Relaxed crystal structures

Fe2CrAl (Fm-3m), relaxed in r2SCAN:
{"group": "Fm-3m", "cell": {"a": 5.778}, "sites": [["Fe", "8c", 0.25, 0.25, 0.25], ["Cr", "4a", 0, 0, 0], ["Al", "4b", 0.5, 0.5, 0.5]]}
